Relaxed structures from a DFT study of SiI3 adsorbed on Si-terminated PtSi(011) (axes b < a < c)

They can include metastable forms and reference structures, such as a clean host or a free molecule. Learned potentials proposed many of the starting structures, and made any amorphous part.

A slab (I3Pt48Si49), relaxed in rev-vdW-DF2 with the first 48 atoms held:
100
Lattice="13.2958 0 0 -5.9615 11.8844 0 0 0 25" pbc="T T F"
Si 6.135 1.099 6
Si 12.101 1.52 6
Si 1.321 4.07 6
Si 7.286 4.491 6
Si -3.494 7.041 6
Si 2.472 7.462 6
Si 4.988 10.012 6
Si -2.342 10.433 6
Pt 3.877 0.831 6.859
Pt 8.06 2.352 6.859
Pt -0.938 3.802 6.859
Pt 3.245 5.323 6.859
Pt 7.544 6.773 6.859
Pt -1.569 8.294 6.859
Pt 2.729 9.744 6.859
Pt 6.912 11.265 6.859
Pt 10.164 0.376 7.21
Pt 1.167 1.826 7.21
Pt 5.35 3.347 7.21
Pt 9.648 4.797 7.21
Pt 0.535 6.318 7.21
Pt 4.834 7.768 7.21
Pt -4.279 9.289 7.21
Pt 0.019 10.739 7.21
Si 7.906 0.108 8.069
Si 10.422 2.658 8.069
Si 3.091 3.079 8.069
Si 5.607 5.629 8.069
Si -1.723 6.051 8.069
Si 0.793 8.601 8.069
Si 6.758 9.022 8.069
Si -4.021 11.572 8.069
Si 4.608 0.151 9.099
Si 7.124 2.701 9.099
Si -0.206 3.122 9.099
Si 2.31 5.672 9.099
Si 8.275 6.093 9.099
Si -2.505 8.643 9.099
Si 3.461 9.065 9.099
Si 5.977 11.615 9.099
Pt 0.567 0.984 9.958
Pt 4.866 2.433 9.958
Pt 9.049 3.955 9.958
Pt 0.051 5.405 9.958
Pt 4.234 6.926 9.958
Pt 8.533 8.376 9.958
Pt -0.58 9.897 9.958
Pt 3.719 11.347 9.958
Pt 6.955 0.468 10.263
Pt 11.173 1.968 10.26
Pt 2.13 3.452 10.265
Pt 6.357 4.932 10.283
Pt -2.676 6.417 10.268
Pt 1.546 7.912 10.268
Pt 5.805 9.383 10.264
Pt -3.27 10.873 10.263
Si 2.866 1.299 11.05
Si 8.944 1.64 11.126
Si -1.978 4.274 11.126
Si 4.121 4.629 11.115
Si 6.512 7.242 11.13
Si -0.686 7.58 11.125
Si 1.7 10.212 11.122
Si 7.79 10.546 11.117
Si -0.462 1.239 12.288
Si 5.568 1.634 12.266
Si 8.037 4.202 12.298
Si 0.706 4.634 12.282
Si 3.235 7.18 12.289
Si 9.18 7.595 12.298
Si -1.579 10.124 12.273
Si 4.381 10.571 12.29
Pt 1.539 2.435 13.002
Pt 10.016 5.413 13.048
Pt 0.902 6.938 13.049
Pt 5.211 8.391 13.042
Pt 0.4 11.335 13.048
Pt 3.597 0.423 13.134
Pt 10.53 0.988 13.062
Pt 5.71 3.93 13.103
Pt -3.914 9.892 13.082
Pt 7.842 1.905 13.213
Pt -1.248 3.414 13.21
Pt 3.017 4.901 13.199
Pt 7.225 6.365 13.215
Pt -1.805 7.857 13.203
Pt 2.43 9.345 13.207
Pt 6.693 10.828 13.221
Si 1.328 0.194 14.039
Si 3.771 2.711 14.021
Si 9.767 3.163 14.18
Si -1.001 5.711 14.169
Si 4.952 6.138 14.194
Si 7.473 8.663 14.181
Si 0.144 9.086 14.177
Si 2.666 11.63 14.178
Si 1.306 0.721 16.329
I 3.508 2.105 16.766
I -0.54 2.161 17.1
I -4.43 10.603 17.751

A slab (I3Pt48Si49), relaxed in rev-vdW-DF2 with the first 48 atoms held:
100
Lattice="13.2958 0 0 -5.9615 11.8844 0 0 0 25" pbc="T T F"
Si 6.135 1.099 6
Si 12.101 1.52 6
Si 1.321 4.07 6
Si 7.286 4.491 6
Si -3.494 7.041 6
Si 2.472 7.462 6
Si 4.988 10.012 6
Si -2.342 10.433 6
Pt 3.877 0.831 6.859
Pt 8.06 2.352 6.859
Pt -0.938 3.802 6.859
Pt 3.245 5.323 6.859
Pt 7.544 6.773 6.859
Pt -1.569 8.294 6.859
Pt 2.729 9.744 6.859
Pt 6.912 11.265 6.859
Pt 10.164 0.376 7.21
Pt 1.167 1.826 7.21
Pt 5.35 3.347 7.21
Pt 9.648 4.797 7.21
Pt 0.535 6.318 7.21
Pt 4.834 7.768 7.21
Pt -4.279 9.289 7.21
Pt 0.019 10.739 7.21
Si 7.906 0.108 8.069
Si 10.422 2.658 8.069
Si 3.091 3.079 8.069
Si 5.607 5.629 8.069
Si -1.723 6.051 8.069
Si 0.793 8.601 8.069
Si 6.758 9.022 8.069
Si -4.021 11.572 8.069
Si 4.608 0.151 9.099
Si 7.124 2.701 9.099
Si -0.206 3.122 9.099
Si 2.31 5.672 9.099
Si 8.275 6.093 9.099
Si -2.505 8.643 9.099
Si 3.461 9.065 9.099
Si 5.977 11.615 9.099
Pt 0.567 0.984 9.958
Pt 4.866 2.433 9.958
Pt 9.049 3.955 9.958
Pt 0.051 5.405 9.958
Pt 4.234 6.926 9.958
Pt 8.533 8.376 9.958
Pt -0.58 9.897 9.958
Pt 3.719 11.347 9.958
Pt 6.954 0.471 10.268
Pt 11.182 1.961 10.264
Pt 2.137 3.442 10.265
Pt 6.357 4.942 10.258
Pt -2.678 6.417 10.273
Pt 1.544 7.91 10.267
Pt 5.803 9.388 10.266
Pt -3.27 10.885 10.269
Si 2.842 1.301 11.122
Si 8.943 1.64 11.093
Si -1.953 4.271 11.095
Si 4.125 4.613 11.12
Si 6.507 7.246 11.122
Si -0.686 7.588 11.125
Si 1.698 10.211 11.129
Si 7.794 10.553 11.123
Si -0.446 1.229 12.279
Si 5.512 1.65 12.282
Si 8.023 4.208 12.284
Si 0.727 4.625 12.281
Si 3.228 7.178 12.295
Si 9.192 7.595 12.287
Si -1.59 10.141 12.294
Si 4.373 10.562 12.293
Pt 1.533 2.431 13.045
Pt 5.709 3.957 13.044
Pt 10.015 5.394 13.04
Pt -3.92 9.907 13.05
Pt 0.382 11.349 13.04
Pt 10.522 0.984 13.072
Pt 0.907 6.932 13.062
Pt 5.207 8.382 13.052
Pt 3.564 0.432 13.207
Pt 7.825 1.903 13.173
Pt -1.224 3.41 13.19
Pt 3.018 4.876 13.202
Pt 7.234 6.382 13.206
Pt -1.805 7.848 13.199
Pt 2.421 9.348 13.221
Pt 6.678 10.833 13.2
Si 9.787 3.147 14.067
Si -1.013 5.692 14.122
Si 2.653 11.647 14.14
Si 1.284 0.182 14.172
Si 3.805 2.72 14.168
Si 4.947 6.123 14.173
Si 7.48 8.677 14.162
Si 0.139 9.09 14.19
Si 9.449 3.328 16.392
I 7.313 4.41 16.996
I 9.498 1.033 17.354
I -1.982 4.633 17.398

A slab (I3Pt48Si49), relaxed in rev-vdW-DF2 with the first 48 atoms held:
100
Lattice="13.2958 0 0 -5.9615 11.8844 0 0 0 25" pbc="T T F"
Si 6.135 1.099 6
Si 12.101 1.52 6
Si 1.321 4.07 6
Si 7.286 4.491 6
Si -3.494 7.041 6
Si 2.472 7.462 6
Si 4.988 10.012 6
Si -2.342 10.433 6
Pt 3.877 0.831 6.859
Pt 8.06 2.352 6.859
Pt -0.938 3.802 6.859
Pt 3.245 5.323 6.859
Pt 7.544 6.773 6.859
Pt -1.569 8.294 6.859
Pt 2.729 9.744 6.859
Pt 6.912 11.265 6.859
Pt 10.164 0.376 7.21
Pt 1.167 1.826 7.21
Pt 5.35 3.347 7.21
Pt 9.648 4.797 7.21
Pt 0.535 6.318 7.21
Pt 4.834 7.768 7.21
Pt -4.279 9.289 7.21
Pt 0.019 10.739 7.21
Si 7.906 0.108 8.069
Si 10.422 2.658 8.069
Si 3.091 3.079 8.069
Si 5.607 5.629 8.069
Si -1.723 6.051 8.069
Si 0.793 8.601 8.069
Si 6.758 9.022 8.069
Si -4.021 11.572 8.069
Si 4.608 0.151 9.099
Si 7.124 2.701 9.099
Si -0.206 3.122 9.099
Si 2.31 5.672 9.099
Si 8.275 6.093 9.099
Si -2.505 8.643 9.099
Si 3.461 9.065 9.099
Si 5.977 11.615 9.099
Pt 0.567 0.984 9.958
Pt 4.866 2.433 9.958
Pt 9.049 3.955 9.958
Pt 0.051 5.405 9.958
Pt 4.234 6.926 9.958
Pt 8.533 8.376 9.958
Pt -0.58 9.897 9.958
Pt 3.719 11.347 9.958
Pt 6.951 0.471 10.265
Pt 11.171 1.971 10.258
Pt 2.136 3.446 10.273
Pt 6.358 4.939 10.267
Pt -2.679 6.417 10.266
Pt 1.545 7.914 10.269
Pt 5.806 9.384 10.268
Pt -3.261 10.874 10.264
Si 2.862 1.3 11.095
Si 8.94 1.641 11.12
Si -1.974 4.275 11.122
Si 4.128 4.617 11.125
Si 6.512 7.24 11.129
Si -0.688 7.582 11.123
Si 1.694 10.215 11.122
Si 7.795 10.553 11.093
Si -0.458 1.237 12.284
Si 5.542 1.654 12.281
Si 8.042 4.207 12.295
Si 0.711 4.624 12.287
Si 3.224 7.169 12.294
Si 9.188 7.591 12.293
Si -1.593 10.143 12.279
Si 4.364 10.563 12.282
Pt 10.523 0.985 13.044
Pt 1.533 2.422 13.04
Pt 0.895 6.935 13.05
Pt 5.196 8.378 13.04
Pt 0.386 11.344 13.045
Pt 5.722 3.961 13.062
Pt 10.021 5.41 13.052
Pt -3.921 9.897 13.072
Pt 3.59 0.439 13.19
Pt 7.832 1.905 13.202
Pt -1.248 3.411 13.206
Pt 3.009 4.876 13.199
Pt 7.235 6.377 13.221
Pt -1.804 7.862 13.2
Pt 2.417 9.345 13.207
Pt 6.678 10.816 13.173
Si 1.305 0.175 14.068
Si 3.801 2.72 14.123
Si 7.467 8.676 14.139
Si 9.762 3.152 14.173
Si -1.002 5.705 14.163
Si 4.953 6.119 14.19
Si 0.136 9.095 14.172
Si 2.657 11.633 14.168
Si 0.967 0.353 16.392
I 12.122 1.425 16.998
I 2.825 1.663 17.401
I -4.938 9.941 17.351

A slab (I3Pt48Si49), relaxed in rev-vdW-DF2 with the first 48 atoms held:
100
Lattice="13.2958 0 0 -5.9615 11.8844 0 0 0 25" pbc="T T F"
Si 6.135 1.099 6
Si 12.101 1.52 6
Si 1.321 4.07 6
Si 7.286 4.491 6
Si -3.494 7.041 6
Si 2.472 7.462 6
Si 4.988 10.012 6
Si -2.342 10.433 6
Pt 3.877 0.831 6.859
Pt 8.06 2.352 6.859
Pt -0.938 3.802 6.859
Pt 3.245 5.323 6.859
Pt 7.544 6.773 6.859
Pt -1.569 8.294 6.859
Pt 2.729 9.744 6.859
Pt 6.912 11.265 6.859
Pt 10.164 0.376 7.21
Pt 1.167 1.826 7.21
Pt 5.35 3.347 7.21
Pt 9.648 4.797 7.21
Pt 0.535 6.318 7.21
Pt 4.834 7.768 7.21
Pt -4.279 9.289 7.21
Pt 0.019 10.739 7.21
Si 7.906 0.108 8.069
Si 10.422 2.658 8.069
Si 3.091 3.079 8.069
Si 5.607 5.629 8.069
Si -1.723 6.051 8.069
Si 0.793 8.601 8.069
Si 6.758 9.022 8.069
Si -4.021 11.572 8.069
Si 4.608 0.151 9.099
Si 7.124 2.701 9.099
Si -0.206 3.122 9.099
Si 2.31 5.672 9.099
Si 8.275 6.093 9.099
Si -2.505 8.643 9.099
Si 3.461 9.065 9.099
Si 5.977 11.615 9.099
Pt 0.567 0.984 9.958
Pt 4.866 2.433 9.958
Pt 9.049 3.955 9.958
Pt 0.051 5.405 9.958
Pt 4.234 6.926 9.958
Pt 8.533 8.376 9.958
Pt -0.58 9.897 9.958
Pt 3.719 11.347 9.958
Pt 6.951 0.472 10.266
Pt 11.169 1.972 10.259
Pt 2.133 3.441 10.282
Pt 6.358 4.94 10.264
Pt -2.679 6.413 10.264
Pt 1.547 7.914 10.268
Pt 5.803 9.379 10.268
Pt -3.255 10.874 10.26
Si 2.862 1.3 11.108
Si 8.938 1.642 11.121
Si -1.972 4.273 11.127
Si 4.128 4.615 11.128
Si 6.511 7.233 11.131
Si -0.684 7.577 11.124
Si 1.692 10.214 11.126
Si 7.79 10.568 11.052
Si -0.462 1.241 12.275
Si 5.536 1.661 12.286
Si 8.051 4.208 12.297
Si 0.717 4.614 12.292
Si 3.232 7.163 12.299
Si 9.214 7.568 12.284
Si -1.579 10.139 12.277
Si 4.35 10.558 12.277
Pt 10.519 0.988 13.04
Pt 5.732 3.971 13.05
Pt 0.904 6.926 13.047
Pt -3.913 9.89 13.023
Pt 0.386 11.35 13.045
Pt 1.526 2.408 13.081
Pt 10.029 5.401 13.066
Pt 5.194 8.368 13.065
Pt 6.662 10.819 13.123
Pt 3.593 0.44 13.199
Pt 7.828 1.908 13.202
Pt -1.241 3.408 13.212
Pt 3.012 4.861 13.205
Pt 7.247 6.388 13.248
Pt -1.789 7.852 13.207
Pt 2.417 9.342 13.212
Si 1.297 0.141 14.037
Si 7.474 8.707 14.051
Si 3.825 2.723 14.168
Si 9.769 3.139 14.181
Si -0.987 5.698 14.174
Si 4.95 6.105 14.195
Si 0.142 9.096 14.176
Si 2.655 11.635 14.171
Si -5.105 11.831 16.346
I 8.032 9.269 16.806
I 12.019 0.92 17.097
I 2.723 0.747 17.744

A slab (I3Pt48Si49), relaxed in rev-vdW-DF2 with the first 48 atoms held:
100
Lattice="13.2958 0 0 -5.9615 11.8844 0 0 0 25" pbc="T T F"
Si 6.135 1.099 6
Si 12.101 1.52 6
Si 1.321 4.07 6
Si 7.286 4.491 6
Si -3.494 7.041 6
Si 2.472 7.462 6
Si 4.988 10.012 6
Si -2.342 10.433 6
Pt 3.877 0.831 6.859
Pt 8.06 2.352 6.859
Pt -0.938 3.802 6.859
Pt 3.245 5.323 6.859
Pt 7.544 6.773 6.859
Pt -1.569 8.294 6.859
Pt 2.729 9.744 6.859
Pt 6.912 11.265 6.859
Pt 10.164 0.376 7.21
Pt 1.167 1.826 7.21
Pt 5.35 3.347 7.21
Pt 9.648 4.797 7.21
Pt 0.535 6.318 7.21
Pt 4.834 7.768 7.21
Pt -4.279 9.289 7.21
Pt 0.019 10.739 7.21
Si 7.906 0.108 8.069
Si 10.422 2.658 8.069
Si 3.091 3.079 8.069
Si 5.607 5.629 8.069
Si -1.723 6.051 8.069
Si 0.793 8.601 8.069
Si 6.758 9.022 8.069
Si -4.021 11.572 8.069
Si 4.608 0.151 9.099
Si 7.124 2.701 9.099
Si -0.206 3.122 9.099
Si 2.31 5.672 9.099
Si 8.275 6.093 9.099
Si -2.505 8.643 9.099
Si 3.461 9.065 9.099
Si 5.977 11.615 9.099
Pt 0.567 0.984 9.958
Pt 4.866 2.433 9.958
Pt 9.049 3.955 9.958
Pt 0.051 5.405 9.958
Pt 4.234 6.926 9.958
Pt 8.533 8.376 9.958
Pt -0.58 9.897 9.958
Pt 3.719 11.347 9.958
Pt 6.953 0.474 10.262
Pt 11.176 1.958 10.252
Pt 2.139 3.438 10.259
Pt 6.362 4.936 10.26
Pt -2.677 6.413 10.277
Pt 1.538 7.909 10.277
Pt 5.8 9.389 10.272
Pt -3.267 10.876 10.268
Si 2.845 1.299 11.125
Si 8.95 1.634 11.121
Si -1.961 4.257 11.088
Si 4.132 4.607 11.128
Si 6.506 7.236 11.092
Si 1.721 10.213 11.102
Si 7.791 10.569 11.108
Si -0.715 7.618 11.155
Si -0.407 1.221 12.281
Si 5.531 1.638 12.287
Si 8.066 4.162 12.284
Si 0.762 4.604 12.271
Si 3.244 7.142 12.282
Si 9.234 7.555 12.269
Si -1.592 10.131 12.29
Si 4.409 10.552 12.279
Pt 10.563 0.973 13.028
Pt 5.743 3.94 13.034
Pt 0.897 6.923 13.037
Pt -3.915 9.869 13.041
Pt 0.407 11.321 13.012
Pt 1.556 2.431 13.06
Pt 10.028 5.384 13.072
Pt 5.219 8.349 13.07
Pt 3.572 0.416 13.205
Pt 7.838 1.871 13.197
Pt -1.236 3.393 13.183
Pt 3.041 4.861 13.221
Pt 7.255 6.354 13.166
Pt 2.481 9.336 13.188
Pt 6.703 10.83 13.208
Pt -1.81 7.886 13.46
Si -0.964 5.666 14.036
Si 7.464 8.658 14.054
Si 0.235 9.122 14.1
Si 1.296 0.186 14.184
Si 3.838 2.707 14.182
Si 9.771 3.106 14.172
Si 4.974 6.095 14.166
Si 2.706 11.63 14.182
Si -2.256 7.97 15.831
I 7.835 8.334 16.521
I -0.809 5.513 16.591
I 0.001 9.627 16.633
